Relaxed point defects in SiC (P63mc)

Each is one defect in a periodic cell, named by the atoms that it adds and removes. Nearby atoms may have rearranged, and its site needn't be the most stable one. Unless it was free, the lattice is the bulk crystal's, which may come from another functional.

B in place of one C atom (BC91Si92, charge -1), relaxed in r2SCAN:
184
Lattice="1.5388 7.9959 10.0763 10.7717 7.9959 0 -9.2329 10.6612 0" pbc="T T T"
Si -1.54 2.66 0.004
Si 1.539 2.66 0.004
Si -3.08 5.332 0
Si -0.001 5.328 0
Si 3.079 5.332 0
Si 6.159 5.333 -0.001
Si -4.622 7.998 0
Si -1.541 7.996 0
Si 4.615 7.997 0
Si 7.7 8.001 0.004
Si -6.161 10.666 0.005
Si -3.077 10.662 0.001
Si 3.076 10.662 -0.001
Si 6.157 10.661 0
Si -4.617 13.326 0.001
Si -1.539 13.326 0
Si 1.538 13.33 -0.001
Si 4.615 13.326 0
Si 0.006 15.997 0.005
Si 3.071 15.996 0.005
C 1.552 2.696 1.89
C 0 5.336 1.888
C 3.082 5.341 1.887
C -4.615 7.996 1.888
C -1.539 7.997 1.888
C 1.536 7.997 1.887
C 4.605 7.998 1.888
C 7.661 7.993 1.89
C -6.123 10.66 1.891
C -3.068 10.659 1.889
C 0.002 10.661 1.888
C 3.077 10.66 1.888
C 6.156 10.661 1.888
C 9.218 10.692 1.889
C -4.615 13.327 1.888
C -1.543 13.318 1.888
C 1.539 13.326 1.888
C 4.621 13.317 1.887
C 7.688 13.336 1.887
C -3.081 15.992 1.887
C -0.019 15.966 1.891
C 3.096 15.966 1.891
B 1.538 18.659 1.893
Si 1.546 4.45 2.516
Si -1.547 4.45 2.515
Si -3.082 7.11 2.517
Si -0.002 7.108 2.517
Si 3.076 7.111 2.517
Si 6.146 7.11 2.516
Si -4.609 9.775 2.516
Si -1.535 9.774 2.517
Si 1.539 9.773 2.517
Si 4.618 9.774 2.517
Si 7.701 9.769 2.515
Si 10.771 9.796 2.526
Si -6.162 12.436 2.515
Si -3.078 12.435 2.517
Si 0.001 12.44 2.517
Si 3.077 12.438 2.517
Si 6.156 12.435 2.517
Si -4.616 15.104 2.516
Si -1.542 15.095 2.517
Si 1.539 15.112 2.516
Si 4.618 15.094 2.516
Si -0.019 17.759 2.527
Si 3.096 17.76 2.527
C 1.539 4.447 4.412
C -0.001 7.112 4.41
C 3.076 7.11 4.411
C -4.612 9.772 4.414
C -1.537 9.776 4.412
C 1.539 9.776 4.411
C 4.617 9.774 4.412
C 7.696 9.771 4.415
C -6.16 12.436 4.415
C -3.08 12.437 4.413
C 0 12.441 4.412
C 3.076 12.44 4.412
C 6.155 12.436 4.413
C 9.23 12.443 4.411
C -4.621 15.101 4.411
C -1.544 15.1 4.415
C 1.538 15.108 4.416
C 4.619 15.1 4.414
C 7.695 15.104 4.411
C -3.085 17.768 4.413
C -0.02 17.758 4.438
C 3.096 17.759 4.438
C 1.537 20.457 4.437
Si -0.002 5.332 5.032
Si -1.54 7.998 5.035
Si 1.539 7.998 5.037
Si 4.616 7.996 5.036
Si -3.079 10.661 5.038
Si 0.001 10.665 5.035
Si 3.079 10.664 5.035
Si 6.159 10.659 5.037
Si 9.235 10.665 5.041
Si -4.623 13.323 5.035
Si -1.542 13.328 5.036
Si 1.538 13.334 5.036
Si 4.617 13.326 5.036
Si 7.694 13.327 5.036
Si -6.157 15.992 5.035
Si -3.082 15.991 5.034
Si -0.006 15.995 5.042
Si 3.082 15.995 5.041
Si 6.155 15.992 5.035
Si -1.541 18.653 5.042
Si 1.538 18.658 5.015
Si 4.616 18.653 5.042
Si 3.072 21.326 5.042
C 1.538 7.998 6.921
C -3.077 10.661 6.926
C 0 10.667 6.919
C 3.079 10.667 6.919
C 6.155 10.661 6.926
C -4.617 13.326 6.925
C -1.54 13.328 6.926
C 1.539 13.328 6.926
C 4.617 13.328 6.925
C 7.694 13.328 6.925
C 10.768 13.326 6.917
C -6.153 15.991 6.919
C -3.079 15.992 6.924
C -0.002 15.99 6.932
C 3.077 15.99 6.932
C 6.153 15.993 6.924
C 9.229 15.992 6.918
C -4.614 18.657 6.92
C -1.541 18.658 6.931
C 1.538 18.658 6.921
C 4.619 18.659 6.932
C -0.004 21.325 6.931
C 3.079 21.326 6.931
Si -0.006 8.889 7.55
Si 3.083 8.889 7.55
Si -1.539 11.551 7.557
Si 1.539 11.55 7.556
Si 4.618 11.551 7.557
Si 7.694 11.551 7.559
Si -3.08 14.216 7.556
Si -0.001 14.216 7.558
Si 3.078 14.216 7.558
Si 6.156 14.216 7.557
Si 9.235 14.217 7.556
Si -7.695 16.875 7.55
Si -4.619 16.882 7.557
Si -1.541 16.88 7.56
Si 1.538 16.883 7.556
Si 4.615 16.881 7.559
Si 7.693 16.88 7.558
Si -3.077 19.545 7.56
Si 0.001 19.545 7.556
Si 3.075 19.546 7.556
Si 6.155 19.545 7.559
Si 1.537 22.213 7.56
Si 4.616 22.212 7.559
C 3.09 8.893 9.424
C -1.541 11.554 9.45
C 4.618 11.553 9.45
C 9.234 14.218 9.45
C 10.759 16.889 9.423
C 3.077 24.864 9.424
C 1.539 11.55 9.45
C -3.08 14.217 9.45
C -0.001 14.215 9.452
C 3.077 14.214 9.452
C 6.156 14.217 9.45
C -4.618 16.883 9.451
C -1.54 16.88 9.454
C 1.537 16.88 9.453
C 4.614 16.88 9.453
C 7.691 16.88 9.45
C -3.076 19.546 9.452
C 0.001 19.545 9.452
C 3.077 19.546 9.452
C 6.155 19.545 9.452
C -1.539 22.212 9.452
C 1.537 22.211 9.452
C 4.618 22.211 9.451
Si 1.538 7.998 10.06
Si 3.075 15.991 10.075
Si 1.539 18.658 10.075

B in place of one C atom (BC91Si92, atomic moments summing to 0.6 μB), loosely relaxed in r2SCAN:
184
Lattice="1.5388 7.9959 10.0763 10.7717 7.9959 0 -9.2329 10.6612 0" pbc="T T T"
Si -3.077 10.661 -0.001
Si 1.538 13.332 -0.001
C 1.557 2.678 1.887
C 0.002 5.327 1.886
C 3.08 5.335 1.885
C -4.614 7.996 1.887
C -1.539 7.994 1.887
C 1.534 7.996 1.884
C 4.599 7.997 1.886
C 7.646 7.993 1.886
C -6.116 10.667 1.888
C -3.065 10.66 1.888
C 0.003 10.663 1.886
C 3.077 10.665 1.887
C 6.153 10.661 1.887
C 9.232 10.653 1.885
C -4.61 13.329 1.888
C -1.542 13.321 1.886
C 1.538 13.334 1.888
C 4.615 13.329 1.887
C 7.693 13.322 1.885
C -3.084 15.991 1.886
C -0.022 15.971 1.888
C 3.076 15.997 1.885
B 1.513 18.632 1.864
Si -1.536 4.443 2.521
Si 1.548 4.45 2.519
Si -3.075 7.106 2.519
Si -0.001 7.108 2.516
Si 3.071 7.11 2.516
Si 6.133 7.107 2.517
Si -4.593 9.775 2.521
Si -1.532 9.773 2.517
Si 1.539 9.774 2.515
Si 4.613 9.773 2.517
Si 7.691 9.763 2.522
Si -6.141 12.443 2.523
Si -3.074 12.436 2.518
Si 0 12.441 2.517
Si 3.074 12.443 2.517
Si 6.155 12.436 2.52
Si -4.615 15.104 2.517
Si -1.549 15.095 2.519
Si 1.531 15.116 2.521
Si 4.622 15.106 2.522
Si -0.055 17.757 2.54
Si 10.802 9.814 2.563
Si 3.141 17.785 2.552
C 1.539 4.442 4.411
C -0.003 7.107 4.407
C 3.075 7.108 4.408
C -4.611 9.773 4.415
C -1.538 9.773 4.41
C 1.539 9.774 4.407
C 4.615 9.773 4.41
C 7.694 9.769 4.416
C -6.155 12.438 4.418
C -3.078 12.436 4.414
C -0.001 12.44 4.41
C 3.075 12.441 4.41
C 6.153 12.436 4.412
C 9.23 12.437 4.41
C -4.619 15.101 4.41
C -1.544 15.1 4.415
C 1.536 15.109 4.417
C 4.617 15.103 4.413
C 7.692 15.102 4.41
C -3.085 17.767 4.412
C -0.023 17.759 4.441
C 3.096 17.768 4.437
C 1.543 20.452 4.442
Si -0.003 5.33 5.033
Si -1.541 7.995 5.033
Si 1.538 7.996 5.032
Si 4.614 7.995 5.034
Si -3.074 10.662 5.04
Si 0.001 10.663 5.032
Si 3.076 10.663 5.032
Si 6.154 10.658 5.038
Si 9.227 10.662 5.047
Si -4.615 13.326 5.039
Si -1.54 13.326 5.038
Si 1.537 13.33 5.036
Si 4.614 13.325 5.037
Si 7.69 13.325 5.038
Si -6.154 15.992 5.033
Si -3.082 15.99 5.036
Si -0.009 15.991 5.047
Si 3.077 15.99 5.044
Si 6.155 15.992 5.039
Si -1.548 18.651 5.048
Si 1.531 18.651 5.031
Si 4.625 18.659 5.052
Si 3.083 21.326 5.053
C 1.537 7.996 6.916
C -3.077 10.661 6.927
C 0 10.665 6.916
C 3.079 10.665 6.916
C 6.155 10.661 6.926
C -4.615 13.326 6.927
C -1.539 13.326 6.927
C 1.539 13.328 6.925
C 4.616 13.328 6.924
C 7.692 13.326 6.924
C 10.766 13.323 6.915
C -6.152 15.989 6.916
C -3.078 15.991 6.925
C -0.002 15.989 6.933
C 3.076 15.992 6.929
C 6.153 15.993 6.925
C 9.227 15.99 6.916
C -4.613 18.656 6.917
C -1.542 18.657 6.934
C 1.538 18.657 6.924
C 4.62 18.66 6.935
C -0.004 21.322 6.931
C 3.08 21.325 6.935
Si -0.009 8.886 7.539
Si 3.084 8.888 7.541
Si -7.696 16.872 7.538
Si -1.537 11.549 7.556
Si 1.54 11.548 7.551
Si 4.616 11.55 7.555
Si 7.692 11.55 7.559
Si -3.077 14.215 7.557
Si 0 14.214 7.559
Si 3.077 14.215 7.558
Si 6.154 14.216 7.556
Si 9.232 14.215 7.553
Si -4.618 16.882 7.552
Si -1.541 16.879 7.561
Si 1.536 16.88 7.559
Si 4.615 16.881 7.56
Si 7.692 16.88 7.557
Si -3.078 19.545 7.558
Si -0.001 19.544 7.559
Si 3.076 19.546 7.56
Si 6.158 19.546 7.561
Si 1.537 22.211 7.559
Si 4.619 22.212 7.559
C 3.091 8.89 9.417
C 1.54 11.547 9.448
C 4.617 11.551 9.45
C 6.154 14.217 9.45
C 9.231 14.215 9.448
C -4.617 16.883 9.448
C 10.755 16.884 9.417
C 3.076 24.856 9.415
C -1.537 11.548 9.451
C -3.077 14.215 9.451
C 0 14.212 9.452
C 3.076 14.214 9.451
C -1.541 16.88 9.454
C 1.536 16.881 9.453
C 4.613 16.882 9.452
C 7.69 16.88 9.45
C -3.075 19.546 9.451
C 0 19.545 9.452
C 3.077 19.549 9.453
C 6.157 19.547 9.454
C -1.54 22.211 9.452
C 1.537 22.211 9.451
C 4.619 22.214 9.452
Si 1.54 7.992 10.019
Si 0.005 10.65 10.068
Si 3.079 10.654 10.069
Si -1.538 13.324 10.072
Si 1.539 13.322 10.073
Si 4.616 13.327 10.073
Si 7.693 13.328 10.074
Si -3.08 15.993 10.074
Si -0.002 15.991 10.075
Si 3.075 15.992 10.073
Si 6.151 15.993 10.075
Si 9.232 15.992 10.075
Si -4.618 18.661 10.072
Si 1.539 18.658 10.075
Si 4.616 18.66 10.075
Si 7.696 18.656 10.075
Si -3.078 21.322 10.075
Si -0.001 21.322 10.075
Si 6.156 21.325 10.075
Si 1.539 23.992 10.075
Si 4.612 23.996 10.069
